Relaxed surfaces of Ga2V3O8 (P63mc)

Miller indices refer to the conventional cell with roughly a = 5.8 Å, c = 9.3 Å. A slab's termination, or an adsorbate's site, needn't be the most stable one. Unless it was free, the lattice is the bulk crystal's, which may come from another functional.

A (0001) slab (16 Ga, 64 O and 24 V atoms, net moment 0.1 μB), relaxed in r2SCAN with the first 54 atoms held:
104
Lattice="5.8905 0 0 0 9.8193 0 0 0 33.0508" pbc="T T F"
Ga 2.945 1.645 11.903
Ga 0 6.555 11.903
O 1.516 0.779 12.901
O 4.374 0.779 12.901
O 0 3.223 12.892
O 1.429 5.689 12.901
O 4.461 5.689 12.901
O 2.945 8.133 12.892
O 2.945 3.204 13.03
O 0 8.113 13.03
V 1.515 4.156 13.876
V 4.376 4.156 13.876
V 1.431 9.066 13.876
V 4.46 9.066 13.876
V 0 1.491 13.966
V 2.945 6.4 13.966
O 2.945 4.857 14.997
O 0 9.766 14.997
O 0 4.789 15.144
O 2.945 9.699 15.144
O 1.335 2.51 15.167
O 4.556 2.51 15.167
O 1.61 7.419 15.167
O 4.28 7.419 15.167
Ga 2.945 1.69 15.649
Ga 0 6.6 15.649
Ga 0 3.265 16.525
Ga 2.945 8.174 16.525
O 2.945 1.686 17.515
O 1.429 4.131 17.524
O 4.461 4.131 17.524
O 0 6.596 17.515
O 1.516 9.04 17.524
O 4.374 9.04 17.524
O 0 1.706 17.653
O 2.945 6.616 17.653
V 1.431 0.753 18.498
V 4.46 0.753 18.498
V 1.515 5.663 18.498
V 4.376 5.663 18.498
V 2.945 3.419 18.588
V 0 8.329 18.588
O 0 0.053 19.62
O 2.945 4.963 19.62
O 2.945 0.121 19.767
O 1.61 2.4 19.79
O 4.28 2.4 19.79
O 0 5.03 19.767
O 1.335 7.31 19.79
O 4.556 7.31 19.79
Ga 0 3.22 20.272
Ga 2.945 8.129 20.272
Ga 2.945 1.645 21.148
Ga 0 6.555 21.148
Ga 2.945 8.25 7.868
O 1.395 9.056 8.128
O 4.495 9.056 8.128
O 2.945 6.52 8.23
O 1.5 4.149 8.288
O 4.391 4.149 8.288
O 0 1.568 8.377
O 2.945 1.603 8.387
O 0 6.611 8.412
V 1.463 5.582 9.142
V 4.428 5.582 9.142
V 1.401 0.886 9.211
V 4.489 0.886 9.211
V 2.945 3.324 9.315
V 0 8.272 9.305
O 2.945 5.003 10.235
O 0 0 10.318
O 2.945 0.1 10.478
O 0 5.034 10.499
O 1.344 7.346 10.533
O 4.546 7.346 10.533
O 1.594 2.416 10.575
O 4.296 2.416 10.575
Ga 0 3.254 11.04
Ga 2.945 8.137 11.051
O 1.486 0.797 22.138
O 4.404 0.797 22.138
O 0 3.256 22.137
O 2.945 8.163 22.14
O 1.457 5.719 22.16
O 4.433 5.719 22.16
O 0 8.058 22.35
O 2.945 3.07 22.451
V 0 1.518 23.227
V 1.475 4.197 23.179
V 4.416 4.197 23.179
V 1.475 9.091 23.216
V 4.416 9.091 23.216
V 2.945 6.469 23.303
Ga 2.945 1.832 24.181
Ga 0 6.722 24.209
O 2.945 0.03 24.274
O 0 4.882 24.344
O 2.945 4.918 24.287
O 0 9.809 24.286
O 1.298 2.56 24.43
O 4.592 2.56 24.43
O 1.62 7.458 24.354
O 4.27 7.458 24.354
Ga 0 3.25 26.009

A (11-20) slab (16 Ga, 64 O and 24 V atoms), relaxed in r2SCAN with the first 40 atoms held:
104
Lattice="9.2454 0 0 0 9.8193 0 0 0 26.6167" pbc="T T F"
O 3.472 0.121 11.836
Ga 4.853 1.645 11.836
O 1.22 1.686 11.836
Ga 8.6 1.69 11.836
O 5.981 3.204 11.836
V 2.294 3.419 11.836
O 7.948 4.857 11.836
O 3.325 4.963 11.836
V 6.916 6.4 11.836
O 1.358 6.616 11.836
Ga 3.977 8.129 11.836
O 5.843 8.133 11.836
Ga 0.231 8.174 11.836
O 8.095 9.699 11.836
O 3.495 2.4 13.171
O 8.118 7.419 13.171
O 5.852 0.779 13.265
V 6.826 4.156 13.266
V 2.204 5.663 13.266
O 1.229 9.04 13.265
V 2.204 0.753 13.35
O 8.118 2.51 13.446
O 1.229 4.131 13.352
O 5.852 5.689 13.352
O 3.495 7.31 13.446
V 6.826 9.066 13.35
O 3.325 0.053 14.781
V 6.916 1.491 14.781
O 1.358 1.706 14.781
Ga 3.977 3.22 14.781
O 5.843 3.223 14.781
Ga 0.231 3.265 14.781
O 8.095 4.789 14.781
O 3.472 5.03 14.781
O 1.22 6.596 14.781
Ga 4.853 6.555 14.781
Ga 8.6 6.6 14.781
O 5.981 8.113 14.781
V 2.294 8.329 14.781
O 7.948 9.766 14.781
O 6.338 0.581 7.162
O 1.715 9.238 7.162
O 3.401 2.419 7.333
O 8.024 7.4 7.333
V 2.341 1.039 7.614
V 6.963 8.78 7.614
O 1.104 1.816 8.743
O 5.726 8.003 8.743
V 6.642 1.393 8.835
Ga 4.011 3.311 8.84
Ga 8.633 6.508 8.84
V 2.019 8.426 8.835
O 3.277 0.167 8.93
O 5.835 3.127 8.889
O 8.212 4.687 8.88
O 3.589 5.133 8.88
O 1.212 6.692 8.889
O 7.9 9.652 8.93
Ga 0.137 3.291 9.206
Ga 4.76 6.528 9.206
O 8.033 2.391 10.188
O 3.41 7.428 10.188
V 6.819 4.087 10.336
V 2.197 5.733 10.336
O 5.746 0.736 10.361
V 2.245 0.824 10.359
O 1.258 4.149 10.353
O 5.881 5.671 10.353
V 6.868 8.996 10.359
O 1.123 9.083 10.361
O 3.47 2.471 10.49
O 8.093 7.349 10.49
O 8.093 2.439 16.127
O 3.47 7.381 16.127
V 2.197 0.823 16.281
O 5.881 0.761 16.263
V 6.868 4.086 16.258
O 1.123 4.174 16.256
O 5.746 5.646 16.256
V 2.245 5.734 16.258
V 6.819 8.996 16.281
O 1.258 9.058 16.263
O 3.41 2.519 16.429
O 8.033 7.301 16.429
Ga 4.759 1.618 17.411
Ga 0.137 8.201 17.411
O 3.589 0.223 17.737
O 1.212 1.782 17.728
O 7.9 4.742 17.686
O 3.277 5.077 17.686
O 5.835 8.037 17.728
O 8.212 9.596 17.737
Ga 8.633 1.598 17.777
V 2.019 3.517 17.781
V 6.642 6.303 17.781
Ga 4.011 8.221 17.777
O 5.727 3.094 17.874
O 1.104 6.726 17.874
V 6.963 3.87 19.003
V 2.34 5.949 19.003
O 8.023 2.49 19.284
O 3.4 7.329 19.284
O 1.715 4.329 19.454
O 6.338 5.491 19.454

A (0001) slab (16 Ga, 64 O and 24 V atoms), relaxed in r2SCAN with the first 52 atoms held:
104
Lattice="5.8905 0 0 0 9.8193 0 0 0 32.1745" pbc="T T F"
Ga 2.945 1.645 11.903
Ga 0 6.555 11.903
O 1.516 0.779 12.901
O 4.374 0.779 12.901
O 0 3.223 12.892
O 1.429 5.689 12.901
O 4.461 5.689 12.901
O 2.945 8.133 12.892
O 2.945 3.204 13.03
O 0 8.113 13.03
V 1.515 4.156 13.876
V 4.376 4.156 13.876
V 1.431 9.066 13.876
V 4.46 9.066 13.876
V 0 1.491 13.966
V 2.945 6.4 13.966
O 2.945 4.857 14.997
O 0 9.766 14.997
O 0 4.789 15.144
O 2.945 9.699 15.144
O 1.335 2.51 15.167
O 4.556 2.51 15.167
O 1.61 7.419 15.167
O 4.28 7.419 15.167
Ga 2.945 1.69 15.649
Ga 0 6.6 15.649
Ga 0 3.265 16.525
Ga 2.945 8.174 16.525
O 2.945 1.686 17.515
O 1.429 4.131 17.524
O 4.461 4.131 17.524
O 0 6.596 17.515
O 1.516 9.04 17.524
O 4.374 9.04 17.524
O 0 1.706 17.653
O 2.945 6.616 17.653
V 1.431 0.753 18.498
V 4.46 0.753 18.498
V 1.515 5.663 18.498
V 4.376 5.663 18.498
V 2.945 3.419 18.588
V 0 8.329 18.588
O 0 0.053 19.62
O 2.945 4.963 19.62
O 2.945 0.121 19.767
O 1.61 2.4 19.79
O 4.28 2.4 19.79
O 0 5.03 19.767
O 1.335 7.31 19.79
O 4.556 7.31 19.79
Ga 0 3.22 20.272
Ga 2.945 8.129 20.272
Ga 0 3.212 7.036
Ga 2.945 8.121 7.036
O 1.475 4.166 8.305
O 4.415 4.166 8.305
O 1.47 9.076 8.305
O 4.421 9.076 8.305
O 2.945 1.713 8.387
O 0 6.623 8.387
O 0 1.73 8.45
O 2.945 6.64 8.45
V 1.445 0.761 9.189
V 4.446 0.761 9.189
V 1.501 5.671 9.189
V 4.39 5.671 9.189
V 2.945 3.342 9.336
V 0 8.252 9.336
O 0 0.055 10.288
O 2.945 4.964 10.288
O 2.945 0.141 10.51
O 0 5.05 10.51
O 1.61 2.418 10.575
O 4.281 2.418 10.575
O 1.335 7.328 10.575
O 4.555 7.328 10.575
Ga 0 3.243 11.016
Ga 2.945 8.153 11.016
Ga 2.945 1.642 21.136
Ga 0 6.552 21.136
O 0 3.223 22.131
O 2.945 8.133 22.131
O 1.491 0.764 22.154
O 4.4 0.764 22.154
O 1.454 5.673 22.154
O 4.436 5.673 22.154
O 2.945 3.182 22.285
O 0 8.091 22.285
V 0 1.499 23.237
V 1.488 4.135 23.189
V 4.402 4.135 23.189
V 2.945 6.409 23.237
V 1.457 9.045 23.189
V 4.434 9.045 23.189
Ga 2.945 1.704 24.33
O 1.338 2.48 24.297
O 4.552 2.48 24.297
O 0 4.821 24.285
O 2.945 4.823 24.264
Ga 0 6.614 24.329
O 1.607 7.39 24.297
O 4.283 7.39 24.297
O 0 9.732 24.264
O 2.945 9.73 24.285

A (10-12) slab (16 Ga, 64 O and 24 V atoms, net moment 1.2 μB), relaxed in r2SCAN with the first 40 atoms held:
104
Lattice="5.8905 0 0 0 13.4869 0 0 0 27.9355" pbc="T T F"
O 1.335 3.738 11.726
O 4.556 3.738 11.726
O 1.335 10.561 11.651
O 4.556 10.561 11.651
V 1.515 1.653 11.914
V 4.376 1.653 11.914
Ga 0 12.042 12.122
O 1.429 13.357 12.255
O 4.461 13.357 12.255
Ga 2.945 10.295 12.563
O 2.945 5.947 12.87
V 1.431 7.3 12.947
V 4.46 7.3 12.947
O 0 6.027 12.985
O 2.945 1.912 13.211
Ga 0 4.119 13.232
O 0 2.062 13.271
O 0 8.579 13.283
O 2.945 8.63 13.437
V 2.945 0.081 13.518
O 2.945 11.571 13.924
O 0 11.68 14.011
O 1.429 4.173 14.553
O 4.461 4.173 14.553
V 2.945 5.421 14.84
Ga 0 1.09 14.88
O 1.61 6.987 15.016
O 4.28 6.987 15.016
O 1.61 0.163 15.092
O 4.28 0.163 15.092
V 1.431 11.566 15.28
V 4.46 11.566 15.28
Ga 2.945 8.467 15.488
O 1.516 9.782 15.621
O 4.374 9.782 15.621
Ga 0 6.72 15.929
O 0 2.372 16.236
V 1.515 3.725 16.313
V 4.376 3.725 16.313
O 2.945 2.452 16.35
O 0 5.403 7.368
O 1.521 11.497 7.867
O 4.37 11.497 7.867
V 2.945 12.677 8.237
O 1.662 0.689 8.331
O 4.228 0.689 8.331
O 1.611 7.24 8.44
O 4.28 7.24 8.44
V 1.358 5.252 8.572
V 4.532 5.252 8.572
Ga 0 7.933 8.692
Ga 2.945 2.084 8.847
O 1.551 3.438 8.779
O 4.339 3.438 8.779
Ga 0 0.391 9.115
O 0 9.574 9.485
V 1.523 10.918 9.512
V 4.368 10.918 9.512
O 2.945 9.623 9.555
Ga 2.945 7.692 9.807
O 0 5.476 9.874
O 2.945 5.595 9.896
O 2.945 12.137 9.995
V 0 3.574 10.134
O 0 12.214 10.053
O 0 1.636 10.548
O 2.945 1.795 10.687
O 1.507 7.773 11.176
O 4.384 7.773 11.176
Ga 2.945 4.662 11.511
V 0 9.04 11.514
Ga 2.945 0.562 16.575
O 0 11.81 16.567
O 2.945 12.02 16.606
O 2.945 4.999 16.667
O 0 5.061 16.764
V 0 9.949 16.832
O 0 7.984 17.31
O 2.945 8.112 17.46
O 1.483 0.549 17.912
O 4.408 0.549 17.912
V 0 1.849 18.217
Ga 2.945 11.158 18.246
O 1.407 10.158 18.401
O 4.483 10.158 18.401
O 1.328 3.423 18.467
O 4.563 3.423 18.467
Ga 0 4.893 18.659
V 1.49 8.049 18.742
V 4.401 8.049 18.742
O 1.342 6.153 19.106
O 4.548 6.153 19.106
Ga 2.945 3.146 19.466
Ga 0 10.532 19.631
V 1.486 0.157 19.656
V 4.405 0.157 19.656
O 2.945 12.322 19.676
O 0 8.697 19.928
V 2.945 6.115 20.022
O 0 1.326 20.075
O 2.945 1.402 20.123
O 0 12.294 20.059
O 2.945 7.956 20.155
O 2.945 4.503 20.723

A (10-11) slab (24 Ga, 96 O and 36 V atoms), relaxed in r2SCAN with the first 66 atoms held:
156
Lattice="10.9625 0 0 3.1652 11.0045 0 0 0 28.098" pbc="T T F"
O 8.019 4.948 11.713
O 9.602 10.451 11.713
O 7.36 2.21 11.755
O 8.943 7.712 11.755
O 3.662 0.067 11.944
O 10.028 2.923 11.882
O 4.547 3.022 11.931
Ga 6.409 3.874 11.918
O 5.244 5.569 11.944
O 11.611 8.426 11.882
O 6.129 8.524 11.931
Ga 7.992 9.376 11.918
O 9.019 0.258 11.952
O 10.601 5.76 11.952
V 3.361 4.736 12.19
V 4.943 10.238 12.19
O 1.002 0.87 12.351
O 1.879 3.546 12.432
O 2.585 6.372 12.351
O 3.461 9.048 12.432
V 7.304 0.61 12.807
V 8.887 6.112 12.807
Ga 4.088 1.56 13.004
Ga 5.67 7.062 13.004
Ga 9.569 2.925 13.694
Ga 11.151 8.427 13.694
O 5.661 1.104 13.897
O 6.484 3.86 13.864
O 7.244 6.606 13.897
O 8.066 9.363 13.864
O 3.538 4.544 14.121
O 5.12 10.046 14.121
V 1.085 0.669 14.323
O 8.297 1.697 14.305
V 1.823 3.646 14.343
O 9.143 4.663 14.27
V 2.668 6.172 14.323
O 9.88 7.199 14.305
V 3.406 9.149 14.343
O 10.725 10.165 14.27
O 2.816 1.795 14.355
O 4.399 7.298 14.355
O 11.142 2.476 14.591
O 11.918 5.217 14.633
O 12.725 7.978 14.591
O 13.501 10.72 14.633
V 7.259 4.959 15.087
V 8.842 10.461 15.087
V 6.566 2.39 15.194
V 8.149 7.892 15.194
Ga 8.725 0.186 15.62
Ga 10.308 5.688 15.62
O 4.854 2.706 16.146
O 6.437 8.208 16.146
O 5.778 5.469 16.188
O 7.36 10.971 16.188
O 6.863 0.681 16.314
O 8.445 6.183 16.314
O 1.382 0.779 16.364
Ga 3.244 1.631 16.351
O 2.079 3.326 16.377
O 7.436 3.517 16.385
O 2.964 6.281 16.364
Ga 4.827 7.133 16.351
O 3.662 8.829 16.377
O 9.019 9.019 16.385
O 9.493 1.614 7.302
O 10.309 4.361 7.306
O 11.076 7.116 7.302
O 11.891 9.863 7.306
O 6.773 2.151 7.6
O 7.673 5.271 7.564
O 8.356 7.653 7.6
O 9.256 10.773 7.564
Ga 7.903 0.56 7.687
Ga 9.486 6.062 7.687
O 3.471 0.256 8.044
V 5.022 1.353 8.033
O 4.245 2.966 8.011
O 5.054 5.759 8.044
V 6.605 6.855 8.033
O 5.828 8.468 8.011
V 10.204 2.895 8.177
V 11.786 8.397 8.177
Ga 7.165 3.735 8.444
Ga 8.747 9.237 8.444
O 8.777 3.332 9.368
O 10.36 8.834 9.368
O 8.195 0.51 9.534
O 9.778 6.012 9.534
V 3.409 0.275 9.782
O 5.097 1.243 9.839
O 10.745 1.493 9.796
V 4.199 2.981 9.848
Ga 1.554 5.232 9.752
V 4.992 5.778 9.782
O 6.68 6.745 9.839
O 12.327 6.996 9.796
V 5.781 8.483 9.848
Ga 3.136 10.734 9.752
O 11.397 3.861 9.855
O 5.995 3.997 9.921
O 12.98 9.363 9.855
O 7.577 9.499 9.921
O 3.266 4.765 10.126
O 4.848 10.268 10.126
O 2.608 1.965 10.205
O 4.191 7.468 10.205
V 8.854 1.784 10.724
V 10.436 7.286 10.724
V 9.624 4.565 10.788
V 11.206 10.067 10.788
Ga 0.983 2.413 11.164
Ga 2.566 7.915 11.164
V 11.217 2.454 16.688
V 12.8 7.956 16.688
O 9.531 1.439 16.844
O 10.325 4.204 16.847
O 11.113 6.941 16.844
O 11.908 9.706 16.847
V 5.705 3.886 17.206
V 7.288 9.388 17.206
Ga 2.566 4.789 17.458
Ga 4.149 10.291 17.458
Ga 6.561 0.694 18.109
Ga 8.144 6.196 18.109
O 3.369 1.617 18.328
O 4.951 7.119 18.328
O 4.114 4.35 18.379
O 5.696 9.852 18.379
V 9.679 1.353 18.635
O 6.103 2.409 18.623
O 11.306 2.416 18.624
V 10.49 4.149 18.648
O 6.853 5.005 18.64
V 11.262 6.856 18.635
O 7.686 7.911 18.623
O 12.889 7.918 18.624
V 12.073 9.651 18.648
O 8.436 10.507 18.64
O 12.193 5.153 18.703
O 13.775 10.655 18.703
O 8.048 0.34 19.12
O 9.631 5.842 19.12
O 8.982 3.031 19.505
O 10.565 8.533 19.505
V 3.6 0.149 19.581
V 5.182 5.651 19.581
V 4.391 2.713 19.661
Ga 7.236 3.495 19.738
V 5.974 8.215 19.661
Ga 8.818 8.997 19.738
O 5.634 3.93 20.608
O 7.217 9.433 20.608
O 4.052 1.409 20.809
O 5.635 6.912 20.809
